Relaxed structures from a DFT study of O on C's site at the Si core of the basal 30° Shockley partial in SiC (P63mc)

They can include metastable forms and reference structures, such as a clean host or a free molecule. Learned potentials proposed many of the starting structures, and made any amorphous part.

The defect in the perfect supercell (C447OSi448, charge +1, net moment 1 μB), relaxed in r2SCAN:
896
Lattice="18.6574 -20.1532 -1.5388 18.6574 20.1532 1.5388 0 0 12.3107" pbc="T T T"
Si 17.696 -17.64 0.044
C 17.778 -15.777 -0.018
Si 15.985 -15.122 -0.004
Si 21.351 -15.092 0.014
C 15.997 -13.239 0
C 21.331 -13.216 0.005
Si 14.215 -12.6 0.001
Si 19.551 -12.596 0.002
Si 24.883 -12.593 0.002
C 14.218 -10.707 0.001
C 19.547 -10.705 0
C 24.879 -10.7 0.001
Si 10.661 -10.078 0.001
Si 15.993 -10.081 0.001
Si 21.325 -10.076 0.001
Si 26.656 -10.077 0.001
C 10.662 -8.19 0.001
C 15.993 -8.194 0.001
C 21.323 -8.19 0.001
C 26.654 -8.189 0.001
Si 7.107 -7.557 0.001
Si 12.439 -7.56 0.001
Si 17.769 -7.56 0.001
Si 23.1 -7.557 0.001
Si 28.43 -7.559 0.001
C 7.106 -5.662 0.001
C 12.438 -5.666 0.001
C 17.769 -5.666 0.001
C 23.099 -5.664 0.001
C 28.429 -5.664 0.001
Si 5.33 -5.038 0.001
Si 10.662 -5.04 0.001
Si 15.992 -5.041 0.001
Si 21.322 -5.04 0.001
Si 26.651 -5.04 0.001
Si 31.979 -5.045 0.001
C 10.662 -3.152 0.001
C 15.992 -3.153 0.001
C 21.322 -3.152 0.001
C 26.651 -3.152 0.001
C 31.978 -3.155 0.001
C 5.329 -3.147 0.001
Si 3.556 -2.516 0.001
Si 8.886 -2.52 0.001
Si 14.216 -2.521 0.001
Si 19.545 -2.521 0.001
Si 24.873 -2.52 0.001
Si 30.199 -2.524 0.001
C 3.555 -0.618 0.001
C 8.886 -0.625 0.001
C 14.216 -0.627 0.001
C 19.545 -0.626 0.001
C 24.873 -0.626 0.001
C 30.198 -0.628 0.001
C 35.507 -0.642 0.001
Si 5.341 0.001 0.001
Si 10.665 -0.002 0.001
Si 15.993 -0.002 0.001
Si 21.321 -0.002 0.001
Si 26.648 -0.002 0.001
Si 31.969 -0.008 0.001
C 18.659 -18.272 1.504
Si 20.446 -17.629 1.536
C 15.105 -15.745 1.538
C 20.443 -15.74 1.535
Si 18.668 -15.124 1.539
C 13.328 -13.231 1.54
C 18.658 -13.239 1.534
C 23.994 -13.224 1.542
Si 16.882 -12.6 1.54
Si 22.22 -12.588 1.545
C 11.551 -10.703 1.54
C 16.882 -10.708 1.539
C 22.214 -10.698 1.541
Si 13.327 -10.08 1.54
Si 18.658 -10.079 1.539
Si 23.992 -10.075 1.541
C 7.996 -8.188 1.54
C 13.328 -8.192 1.54
C 18.658 -8.193 1.54
C 23.989 -8.188 1.54
C 29.318 -8.19 1.54
Si 9.773 -7.559 1.54
Si 15.104 -7.56 1.54
Si 20.434 -7.559 1.54
Si 25.765 -7.557 1.54
C 9.773 -5.664 1.54
C 15.104 -5.667 1.54
C 20.434 -5.665 1.54
C 25.764 -5.663 1.54
C 31.093 -5.665 1.54
Si 7.996 -5.04 1.54
Si 13.327 -5.041 1.54
Si 18.657 -5.041 1.54
Si 23.986 -5.04 1.54
Si 29.315 -5.042 1.54
C 7.996 -3.15 1.54
C 13.327 -3.153 1.54
C 18.657 -3.153 1.54
C 23.986 -3.152 1.54
C 29.314 -3.153 1.54
Si 6.221 -2.519 1.54
Si 11.551 -2.521 1.54
Si 16.88 -2.521 1.54
Si 22.209 -2.52 1.54
Si 27.536 -2.521 1.54
Si 32.861 -2.529 1.541
C 0.875 -0.592 1.525
C 6.221 -0.624 1.54
C 11.551 -0.626 1.54
C 16.881 -0.627 1.54
C 22.209 -0.626 1.54
C 27.537 -0.626 1.54
C 32.858 -0.632 1.541
Si 2.675 0.003 1.537
Si 8.002 -0.001 1.54
Si 13.329 -0.002 1.54
Si 18.657 -0.002 1.54
Si 23.985 -0.001 1.54
Si 29.31 -0.004 1.541
Si 34.624 -0.018 1.548
C 8.005 1.888 1.541
C 13.33 1.886 1.54
C 18.658 1.887 1.54
C 23.986 1.887 1.54
C 29.312 1.885 1.54
C 34.621 1.875 1.543
Si 4.482 2.526 1.55
Si 9.782 2.519 1.541
Si 15.107 2.518 1.54
Si 20.434 2.519 1.54
Si 25.761 2.519 1.54
Si 31.083 2.517 1.542
C 4.458 4.418 1.544
C 9.779 4.413 1.54
C 15.106 4.413 1.54
C 20.435 4.414 1.54
C 25.764 4.413 1.54
C 31.093 4.41 1.54
Si 8.005 5.039 1.541
Si 13.331 5.037 1.54
Si 18.658 5.037 1.54
Si 23.986 5.038 1.54
Si 29.313 5.037 1.54
C 8 6.927 1.54
C 13.329 6.926 1.54
C 18.659 6.927 1.54
C 23.988 6.927 1.54
C 29.319 6.924 1.54
Si 11.553 7.557 1.54
Si 16.882 7.556 1.54
Si 22.211 7.558 1.54
Si 27.54 7.557 1.54
C 11.551 9.451 1.54
C 16.881 9.452 1.54
C 22.211 9.454 1.54
C 27.542 9.451 1.54
Si 13.328 10.074 1.54
Si 18.658 10.075 1.54
Si 23.988 10.077 1.54
C 13.326 11.963 1.54
C 18.657 11.966 1.54
C 23.987 11.967 1.54
Si 15.102 12.592 1.54
Si 20.434 12.596 1.54
C 15.101 14.488 1.54
C 20.432 14.495 1.54
Si 18.654 15.109 1.54
C 18.649 17.008 1.54
Si 16.861 17.611 1.54
Si 18.606 20.071 1.54
C 2.708 1.887 1.565
Si 17.762 -17.633 3.075
C 17.772 -15.745 3.075
Si 15.991 -15.116 3.078
Si 21.332 -15.114 3.08
C 15.993 -13.232 3.078
C 21.326 -13.228 3.078
Si 14.214 -12.598 3.079
Si 19.549 -12.6 3.078
Si 24.883 -12.593 3.08
C 14.216 -10.705 3.079
C 19.546 -10.707 3.077
C 24.879 -10.7 3.079
Si 10.661 -10.078 3.079
Si 15.992 -10.08 3.078
Si 21.324 -10.077 3.079
Si 26.656 -10.077 3.079
C 10.662 -8.19 3.079
C 15.993 -8.193 3.078
C 21.322 -8.19 3.079
C 26.654 -8.189 3.079
Si 7.107 -7.558 3.079
Si 12.438 -7.56 3.078
Si 17.769 -7.56 3.079
Si 23.1 -7.558 3.079
Si 28.43 -7.559 3.079
C 7.107 -5.662 3.078
C 12.438 -5.665 3.079
C 17.769 -5.666 3.079
C 23.098 -5.664 3.079
C 28.428 -5.664 3.079
Si 5.331 -5.039 3.079
Si 10.662 -5.041 3.079
Si 15.992 -5.041 3.079
Si 21.322 -5.04 3.079
Si 26.651 -5.04 3.079
Si 31.98 -5.044 3.08
C 10.662 -3.152 3.079
C 15.992 -3.153 3.079
C 21.321 -3.152 3.078
C 26.65 -3.152 3.079
C 31.978 -3.154 3.08
C 5.329 -3.148 3.078
Si 3.555 -2.518 3.08
Si 8.886 -2.52 3.079
Si 14.216 -2.521 3.079
Si 19.545 -2.521 3.079
Si 24.873 -2.52 3.079
Si 30.2 -2.523 3.08
C 3.551 -0.621 3.077
C 8.886 -0.625 3.079
C 14.216 -0.627 3.079
C 19.545 -0.626 3.079
C 24.873 -0.626 3.079
C 30.2 -0.628 3.08
C 35.531 -0.627 3.078
Si 5.338 0 3.079
Si 10.665 -0.002 3.079
Si 15.993 -0.002 3.079
Si 21.321 -0.002 3.079
Si 26.648 -0.002 3.079
Si 31.971 -0.006 3.082
C 5.351 1.888 3.088
C 10.667 1.887 3.079
C 15.994 1.886 3.078
C 21.322 1.887 3.079
C 26.65 1.887 3.079
C 31.973 1.884 3.081
Si 7.125 2.52 3.084
Si 12.444 2.518 3.079
Si 17.77 2.518 3.079
Si 23.097 2.519 3.079
Si 28.424 2.518 3.08
Si 33.74 2.516 3.09
C 7.117 4.415 3.081
C 12.442 4.413 3.079
C 17.771 4.413 3.079
C 23.099 4.414 3.079
C 28.429 4.412 3.079
Si 5.345 5.043 3.084
Si 10.667 5.037 3.079
Si 15.995 5.037 3.079
Si 21.322 5.037 3.079
Si 26.65 5.037 3.079
Si 31.979 5.037 3.079
C 10.665 6.926 3.079
C 15.994 6.926 3.079
C 21.323 6.927 3.079
C 26.653 6.926 3.079
Si 8.889 7.558 3.079
Si 14.218 7.556 3.079
Si 19.546 7.557 3.079
Si 24.875 7.558 3.079
Si 30.206 7.556 3.079
C 8.886 9.452 3.079
C 14.216 9.451 3.079
C 19.546 9.453 3.079
C 24.876 9.453 3.078
Si 10.663 10.075 3.079
Si 15.993 10.074 3.079
Si 21.323 10.076 3.079
Si 26.653 10.076 3.079
C 15.992 11.965 3.079
C 21.322 11.967 3.079
Si 12.437 12.593 3.079
Si 17.768 12.594 3.079
Si 23.099 12.597 3.079
C 17.767 14.492 3.079
C 23.097 14.495 3.079
Si 15.987 15.106 3.08
Si 21.321 15.116 3.079
C 15.983 16.997 3.081
C 21.317 17.014 3.078
Si 19.541 17.634 3.075
C 18.659 -18.267 4.617
Si 20.44 -17.632 4.617
C 15.105 -15.743 4.617
C 20.438 -15.74 4.617
Si 18.662 -15.117 4.617
C 13.328 -13.23 4.617
C 18.658 -13.232 4.617
C 23.992 -13.226 4.617
Si 16.881 -12.598 4.617
Si 22.216 -12.594 4.617
C 11.55 -10.703 4.617
C 16.881 -10.706 4.617
C 22.212 -10.702 4.617
Si 13.326 -10.079 4.617
Si 18.658 -10.081 4.617
Si 23.99 -10.076 4.617
C 7.996 -8.189 4.617
C 13.327 -8.192 4.617
C 18.658 -8.193 4.617
C 23.988 -8.189 4.617
C 29.319 -8.19 4.618
Si 9.773 -7.559 4.617
Si 15.104 -7.56 4.617
Si 20.434 -7.558 4.617
Si 25.765 -7.558 4.617
C 9.773 -5.664 4.617
C 15.104 -5.667 4.617
C 20.433 -5.665 4.617
C 25.763 -5.664 4.617
C 31.093 -5.665 4.618
Si 7.997 -5.04 4.617
Si 13.327 -5.041 4.617
Si 18.657 -5.041 4.617
Si 23.986 -5.04 4.617
Si 29.315 -5.042 4.618
C 7.996 -3.151 4.617
C 13.327 -3.153 4.617
C 18.657 -3.153 4.617
C 23.986 -3.152 4.617
C 29.315 -3.152 4.618
Si 6.221 -2.52 4.618
Si 11.551 -2.521 4.618
Si 16.88 -2.521 4.617
Si 22.209 -2.52 4.617
Si 27.537 -2.521 4.618
Si 32.866 -2.524 4.618
C 0.886 -0.622 4.614
C 6.22 -0.625 4.618
C 11.552 -0.626 4.618
C 16.881 -0.627 4.617
C 22.209 -0.626 4.617
C 27.537 -0.626 4.618
C 32.867 -0.627 4.617
Si 2.667 0.001 4.616
Si 8.001 -0.001 4.618
Si 13.329 -0.002 4.617
Si 18.657 -0.002 4.617
Si 23.985 -0.001 4.617
Si 29.311 -0.003 4.619
Si 34.641 -0.007 4.62
C 2.665 1.89 4.615
C 8.006 1.887 4.621
C 13.331 1.886 4.617
C 18.658 1.887 4.617
C 23.986 1.887 4.617
C 29.314 1.886 4.619
C 34.647 1.883 4.616
Si 4.451 2.521 4.618
Si 9.782 2.518 4.619
Si 15.107 2.518 4.617
Si 20.434 2.519 4.617
Si 25.761 2.519 4.618
Si 31.086 2.517 4.62
C 4.448 4.415 4.617
C 9.779 4.413 4.618
C 15.107 4.413 4.617
C 20.435 4.414 4.617
C 25.764 4.413 4.618
C 31.095 4.411 4.618
Si 8.005 5.039 4.619
Si 13.331 5.037 4.618
Si 18.659 5.037 4.617
Si 23.986 5.038 4.617
Si 29.315 5.037 4.618
C 8.001 6.927 4.618
C 13.329 6.926 4.618
C 18.659 6.927 4.617
C 23.988 6.927 4.617
C 29.319 6.925 4.617
Si 11.554 7.557 4.618
Si 16.882 7.557 4.617
Si 22.211 7.558 4.617
Si 27.541 7.557 4.617
C 11.551 9.451 4.617
C 16.881 9.452 4.617
C 22.211 9.454 4.617
C 27.542 9.452 4.617
Si 13.328 10.074 4.618
Si 18.658 10.075 4.617
Si 23.988 10.076 4.617
C 13.326 11.963 4.618
C 18.657 11.966 4.617
C 23.987 11.966 4.617
Si 15.102 12.592 4.618
Si 20.434 12.596 4.617
C 15.101 14.488 4.619
C 20.433 14.494 4.617
Si 18.657 15.114 4.616
C 18.655 17.011 4.614
Si 16.874 17.627 4.619
Si 18.648 20.145 4.622
Si 17.762 -17.633 6.159
C 17.772 -15.745 6.16
Si 15.991 -15.116 6.156
Si 21.332 -15.114 6.154
C 15.993 -13.232 6.157
C 21.326 -13.228 6.157
Si 14.214 -12.598 6.156
Si 19.549 -12.6 6.157
Si 24.883 -12.593 6.155
C 14.216 -10.705 6.156
C 19.546 -10.707 6.157
C 24.879 -10.7 6.156
Si 10.661 -10.078 6.156
Si 15.992 -10.08 6.157
Si 21.324 -10.077 6.156
Si 26.656 -10.077 6.156
C 10.662 -8.19 6.156
C 15.993 -8.193 6.157
C 21.322 -8.19 6.156
C 26.654 -8.189 6.156
Si 7.108 -7.558 6.156
Si 12.439 -7.56 6.157
Si 17.769 -7.56 6.156
Si 23.099 -7.558 6.156
Si 28.43 -7.559 6.156
C 7.107 -5.663 6.156
C 12.438 -5.666 6.157
C 17.769 -5.666 6.156
C 23.098 -5.664 6.156
C 28.428 -5.664 6.156
Si 5.331 -5.039 6.156
Si 10.662 -5.041 6.156
Si 15.992 -5.041 6.156
Si 21.322 -5.04 6.156
Si 26.651 -5.04 6.156
Si 31.981 -5.043 6.156
C 10.662 -3.152 6.156
C 15.992 -3.153 6.156
C 21.321 -3.152 6.156
C 26.65 -3.152 6.156
C 31.98 -3.153 6.156
C 5.33 -3.149 6.156
Si 3.555 -2.519 6.156
Si 8.886 -2.521 6.156
Si 14.216 -2.521 6.156
Si 19.545 -2.521 6.156
Si 24.873 -2.52 6.156
Si 30.202 -2.522 6.156
C 3.552 -0.622 6.156
C 8.887 -0.626 6.156
C 14.216 -0.627 6.156
C 19.545 -0.626 6.156
C 24.873 -0.626 6.156
C 30.203 -0.627 6.156
C 35.535 -0.626 6.156
Si 5.334 0 6.156
Si 10.666 -0.002 6.156
Si 15.993 -0.002 6.156
Si 21.321 -0.002 6.156
Si 26.648 -0.002 6.156
Si 31.976 -0.004 6.156
C 5.333 1.888 6.156
C 10.669 1.886 6.156
C 15.994 1.886 6.156
C 21.322 1.887 6.156
C 26.649 1.887 6.156
C 31.982 1.885 6.156
Si 7.115 2.519 6.156
Si 12.445 2.518 6.156
Si 17.77 2.518 6.156
Si 23.097 2.519 6.156
Si 28.423 2.518 6.156
Si 33.756 2.517 6.156
C 7.113 4.414 6.156
C 12.443 4.413 6.156
C 17.771 4.413 6.156
C 23.099 4.414 6.156
C 28.429 4.413 6.156
Si 5.339 5.04 6.156
Si 10.668 5.037 6.156
Si 15.995 5.037 6.156
Si 21.322 5.037 6.156
Si 26.651 5.037 6.156
Si 31.982 5.037 6.156
C 10.665 6.926 6.156
C 15.994 6.926 6.156
C 21.323 6.927 6.156
C 26.653 6.926 6.156
Si 8.89 7.558 6.156
Si 14.218 7.556 6.156
Si 19.546 7.557 6.156
Si 24.876 7.558 6.156
Si 30.206 7.556 6.156
C 8.887 9.452 6.156
C 14.217 9.452 6.156
C 19.546 9.453 6.156
C 24.876 9.453 6.156
Si 10.663 10.075 6.156
Si 15.993 10.074 6.156
Si 21.323 10.076 6.156
Si 26.653 10.076 6.156
C 15.992 11.965 6.157
C 21.322 11.967 6.156
Si 12.437 12.593 6.157
Si 17.769 12.595 6.156
Si 23.1 12.596 6.156
C 17.768 14.494 6.155
C 23.099 14.492 6.156
Si 15.989 15.11 6.157
Si 21.323 15.114 6.157
C 15.989 17.001 6.157
C 21.321 17.006 6.156
Si 19.546 17.633 6.157
C 18.659 -18.272 7.731
Si 20.446 -17.629 7.699
C 15.105 -15.745 7.697
C 20.443 -15.74 7.7
Si 18.667 -15.124 7.696
C 13.328 -13.231 7.695
C 18.658 -13.239 7.7
C 23.994 -13.224 7.693
Si 16.882 -12.6 7.695
Si 22.22 -12.588 7.69
C 11.551 -10.703 7.695
C 16.882 -10.708 7.696
C 22.214 -10.698 7.693
Si 13.327 -10.08 7.695
Si 18.658 -10.079 7.695
Si 23.992 -10.075 7.694
C 7.996 -8.189 7.695
C 13.327 -8.192 7.696
C 18.658 -8.193 7.695
C 23.988 -8.188 7.695
C 29.319 -8.19 7.695
Si 9.773 -7.559 7.695
Si 15.104 -7.56 7.695
Si 20.434 -7.559 7.695
Si 25.765 -7.557 7.695
C 9.773 -5.664 7.695
C 15.104 -5.667 7.695
C 20.434 -5.665 7.695
C 25.764 -5.664 7.695
C 31.093 -5.665 7.695
Si 7.996 -5.04 7.695
Si 13.327 -5.041 7.695
Si 18.657 -5.041 7.695
Si 23.986 -5.04 7.695
Si 29.315 -5.042 7.695
C 7.996 -3.151 7.695
C 13.327 -3.153 7.695
C 18.657 -3.153 7.695
C 23.986 -3.151 7.695
C 29.315 -3.152 7.694
Si 6.221 -2.52 7.695
Si 11.551 -2.521 7.695
Si 16.88 -2.521 7.695
Si 22.209 -2.52 7.695
Si 27.537 -2.521 7.695
Si 32.866 -2.524 7.695
C 0.886 -0.622 7.698
C 6.22 -0.625 7.695
C 11.552 -0.626 7.695
C 16.881 -0.627 7.695
C 22.209 -0.626 7.695
C 27.537 -0.626 7.695
C 32.867 -0.627 7.695
Si 2.667 0.001 7.696
Si 8.001 -0.001 7.694
Si 13.329 -0.002 7.695
Si 18.657 -0.002 7.695
Si 23.985 -0.001 7.695
Si 29.311 -0.003 7.694
Si 34.641 -0.007 7.692
C 2.665 1.89 7.698
C 8.005 1.887 7.692
C 13.331 1.886 7.695
C 18.658 1.887 7.695
C 23.986 1.887 7.695
C 29.313 1.886 7.694
C 34.647 1.883 7.697
Si 4.451 2.521 7.695
Si 9.782 2.518 7.693
Si 15.107 2.518 7.695
Si 20.434 2.519 7.695
Si 25.761 2.519 7.695
Si 31.086 2.517 7.692
C 4.448 4.415 7.695
C 9.779 4.413 7.694
C 15.107 4.413 7.695
C 20.435 4.414 7.695
C 25.764 4.413 7.695
C 31.095 4.411 7.695
Si 8.005 5.039 7.694
Si 13.331 5.037 7.695
Si 18.659 5.037 7.695
Si 23.986 5.038 7.695
Si 29.315 5.037 7.695
C 8.001 6.927 7.694
C 13.329 6.926 7.695
C 18.659 6.926 7.695
C 23.988 6.927 7.695
C 29.319 6.925 7.695
Si 11.554 7.557 7.695
Si 16.882 7.557 7.695
Si 22.211 7.558 7.695
Si 27.541 7.557 7.695
C 11.552 9.451 7.695
C 16.881 9.452 7.695
C 22.211 9.453 7.695
C 27.542 9.451 7.695
Si 13.328 10.074 7.695
Si 18.658 10.076 7.695
Si 23.988 10.076 7.695
C 13.327 11.963 7.695
C 18.657 11.967 7.695
C 23.988 11.966 7.695
Si 15.103 12.593 7.695
Si 20.434 12.596 7.695
C 15.102 14.489 7.695
C 20.433 14.493 7.695
Si 18.657 15.113 7.695
C 18.656 17.005 7.695
Si 16.877 17.63 7.695
Si 18.654 20.149 7.695
Si 17.696 -17.639 9.19
Si 15.985 -15.122 9.239
Si 21.351 -15.091 9.221
C 15.997 -13.239 9.235
C 21.331 -13.216 9.229
Si 14.215 -12.6 9.234
Si 19.551 -12.596 9.233
Si 24.883 -12.593 9.233
C 14.218 -10.707 9.234
C 19.547 -10.705 9.234
C 24.879 -10.7 9.234
Si 10.661 -10.078 9.234
Si 15.993 -10.081 9.234
Si 21.325 -10.076 9.233
Si 26.656 -10.077 9.234
C 10.661 -8.19 9.234
C 15.993 -8.194 9.234
C 21.323 -8.19 9.234
C 26.654 -8.189 9.234
Si 7.107 -7.558 9.234
Si 12.438 -7.56 9.234
Si 17.769 -7.56 9.234
Si 23.1 -7.557 9.234
Si 28.43 -7.559 9.234
C 7.107 -5.662 9.234
C 12.438 -5.666 9.234
C 17.769 -5.666 9.234
C 23.099 -5.664 9.234
C 28.429 -5.664 9.234
Si 5.331 -5.039 9.234
Si 10.662 -5.041 9.234
Si 15.992 -5.041 9.234
Si 21.322 -5.04 9.234
Si 26.651 -5.04 9.234
Si 31.98 -5.044 9.233
C 10.662 -3.152 9.234
C 15.992 -3.153 9.234
C 21.321 -3.152 9.234
C 26.65 -3.152 9.234
C 31.978 -3.154 9.232
C 5.329 -3.148 9.234
Si 3.555 -2.518 9.233
Si 8.886 -2.52 9.234
Si 14.216 -2.521 9.234
Si 19.545 -2.521 9.234
Si 24.873 -2.52 9.234
Si 30.2 -2.523 9.233
C 3.551 -0.621 9.236
C 8.886 -0.625 9.234
C 14.216 -0.627 9.234
C 19.545 -0.626 9.234
C 24.873 -0.626 9.234
C 30.2 -0.628 9.233
C 35.531 -0.627 9.235
Si 5.338 0 9.233
Si 10.665 -0.002 9.234
Si 15.993 -0.002 9.234
Si 21.321 -0.002 9.234
Si 26.648 -0.002 9.233
Si 31.971 -0.006 9.23
C 5.351 1.888 9.225
C 10.667 1.887 9.233
C 15.994 1.886 9.234
C 21.322 1.887 9.234
C 26.65 1.887 9.233
C 31.973 1.884 9.232
Si 7.125 2.52 9.229
Si 12.444 2.518 9.234
Si 17.77 2.518 9.234
Si 23.098 2.519 9.234
Si 28.424 2.518 9.233
Si 33.739 2.516 9.223
C 7.117 4.415 9.232
C 12.442 4.413 9.234
C 17.771 4.413 9.234
C 23.099 4.414 9.234
C 28.429 4.412 9.233
Si 5.345 5.043 9.229
Si 10.668 5.037 9.233
Si 15.995 5.037 9.234
Si 21.322 5.037 9.234
Si 26.65 5.037 9.234
Si 31.979 5.037 9.234
C 10.665 6.926 9.234
C 15.994 6.926 9.234
C 21.323 6.927 9.234
C 26.653 6.926 9.234
Si 8.889 7.558 9.233
Si 14.218 7.556 9.234
Si 19.546 7.557 9.234
Si 24.875 7.558 9.234
Si 30.206 7.556 9.234
C 8.886 9.452 9.234
C 14.216 9.452 9.234
C 19.546 9.453 9.234
C 24.876 9.453 9.234
Si 10.663 10.075 9.234
Si 15.993 10.074 9.234
Si 21.323 10.076 9.234
Si 26.653 10.076 9.234
C 15.992 11.965 9.234
C 21.322 11.967 9.234
Si 12.437 12.593 9.234
Si 17.769 12.595 9.234
Si 23.1 12.596 9.234
C 17.768 14.494 9.235
C 23.099 14.492 9.234
Si 15.989 15.11 9.234
Si 21.323 15.114 9.234
C 15.988 17.001 9.233
C 21.321 17.006 9.234
Si 19.546 17.633 9.233
C 17.778 -15.777 9.253
C 2.708 1.887 10.748
O 18.306 -18.396 10.773
Si 20.705 -17.537 10.773
C 15.097 -15.749 10.773
C 20.471 -15.702 10.773
Si 18.677 -15.122 10.773
C 13.327 -13.232 10.773
C 18.663 -13.24 10.773
C 23.994 -13.224 10.773
Si 16.884 -12.601 10.773
Si 22.221 -12.589 10.773
C 11.551 -10.704 10.773
C 16.883 -10.709 10.773
C 22.214 -10.699 10.773
Si 13.327 -10.081 10.773
Si 18.659 -10.079 10.773
Si 23.992 -10.075 10.773
C 7.996 -8.188 10.773
C 13.328 -8.193 10.773
C 18.658 -8.192 10.773
C 23.989 -8.188 10.773
C 29.318 -8.19 10.773
Si 9.773 -7.559 10.773
Si 15.104 -7.561 10.773
Si 20.435 -7.558 10.773
Si 25.765 -7.557 10.773
C 9.772 -5.664 10.773
C 15.104 -5.667 10.773
C 20.434 -5.665 10.773
C 25.764 -5.664 10.773
C 31.093 -5.665 10.772
Si 7.996 -5.04 10.773
Si 13.327 -5.041 10.773
Si 18.657 -5.041 10.773
Si 23.986 -5.04 10.773
Si 29.315 -5.042 10.773
C 7.996 -3.15 10.773
C 13.327 -3.153 10.773
C 18.657 -3.153 10.773
C 23.986 -3.152 10.773
C 29.314 -3.153 10.772
Si 6.221 -2.519 10.772
Si 11.551 -2.521 10.773
Si 16.88 -2.521 10.773
Si 22.209 -2.52 10.773
Si 27.536 -2.521 10.773
Si 32.86 -2.529 10.771
C 0.875 -0.592 10.787
C 6.221 -0.624 10.772
C 11.551 -0.626 10.773
C 16.881 -0.627 10.773
C 22.209 -0.626 10.773
C 27.537 -0.626 10.773
C 32.858 -0.632 10.771
Si 2.675 0.003 10.775
Si 8.002 -0.001 10.772
Si 13.329 -0.002 10.773
Si 18.657 -0.002 10.773
Si 23.985 -0.001 10.773
Si 29.31 -0.004 10.772
Si 34.624 -0.018 10.764
C 8.005 1.888 10.771
C 13.33 1.886 10.773
C 18.658 1.887 10.773
C 23.986 1.887 10.773
C 29.312 1.885 10.772
C 34.621 1.875 10.77
Si 4.482 2.527 10.763
Si 9.782 2.519 10.772
Si 15.107 2.518 10.773
Si 20.434 2.519 10.773
Si 25.761 2.519 10.773
Si 31.083 2.517 10.771
C 4.458 4.418 10.769
C 9.779 4.413 10.773
C 15.106 4.413 10.773
C 20.435 4.414 10.773
C 25.764 4.413 10.773
C 31.093 4.41 10.772
Si 8.005 5.039 10.772
Si 13.331 5.037 10.773
Si 18.659 5.037 10.773
Si 23.986 5.038 10.773
Si 29.313 5.037 10.772
C 8 6.927 10.772
C 13.329 6.926 10.773
C 18.659 6.927 10.773
C 23.988 6.927 10.773
C 29.319 6.924 10.773
Si 11.553 7.557 10.773
Si 16.882 7.557 10.773
Si 22.211 7.558 10.773
Si 27.54 7.557 10.773
C 11.551 9.451 10.773
C 16.881 9.452 10.773
C 22.211 9.454 10.773
C 27.542 9.451 10.773
Si 13.328 10.074 10.773
Si 18.658 10.075 10.773
Si 23.988 10.076 10.773
C 13.326 11.963 10.773
C 18.657 11.966 10.773
C 23.987 11.966 10.773
Si 15.102 12.592 10.772
Si 20.434 12.596 10.773
C 15.101 14.488 10.771
C 20.433 14.494 10.773
Si 18.657 15.114 10.774
C 18.655 17.011 10.776
Si 16.874 17.627 10.771
Si 18.648 20.145 10.768
C 5.347 1.89 12.312
C 10.667 1.887 12.312
C 15.994 1.886 12.312
C 21.322 1.887 12.312
C 26.649 1.887 12.312
C 31.97 1.882 12.312
Si 7.125 2.52 12.312
Si 12.444 2.518 12.312
Si 17.77 2.518 12.312
Si 23.098 2.519 12.312
Si 28.423 2.518 12.312
Si 33.731 2.514 12.312
C 7.117 4.415 12.312
C 12.442 4.413 12.312
C 17.771 4.413 12.312
C 23.099 4.414 12.312
C 28.428 4.412 12.312
Si 5.345 5.044 12.312
Si 10.667 5.037 12.312
Si 15.994 5.037 12.312
Si 21.323 5.037 12.312
Si 26.65 5.037 12.312
Si 31.974 5.036 12.312
C 10.665 6.926 12.312
C 15.994 6.926 12.312
C 21.323 6.927 12.312
C 26.653 6.926 12.312
Si 8.889 7.558 12.312
Si 14.217 7.556 12.312
Si 19.546 7.557 12.312
Si 24.875 7.558 12.312
Si 30.205 7.556 12.312
C 8.886 9.452 12.312
C 14.216 9.451 12.312
C 19.546 9.453 12.312
C 24.876 9.453 12.312
Si 10.663 10.075 12.312
Si 15.993 10.074 12.312
Si 21.323 10.076 12.312
Si 26.653 10.076 12.312
C 15.992 11.965 12.311
C 21.322 11.967 12.312
Si 12.437 12.593 12.311
Si 17.768 12.594 12.311
Si 23.099 12.597 12.312
C 17.767 14.492 12.311
C 23.097 14.495 12.312
Si 15.987 15.106 12.31
Si 21.321 15.116 12.312
C 15.983 16.997 12.309
C 21.317 17.014 12.313
Si 19.541 17.634 12.315
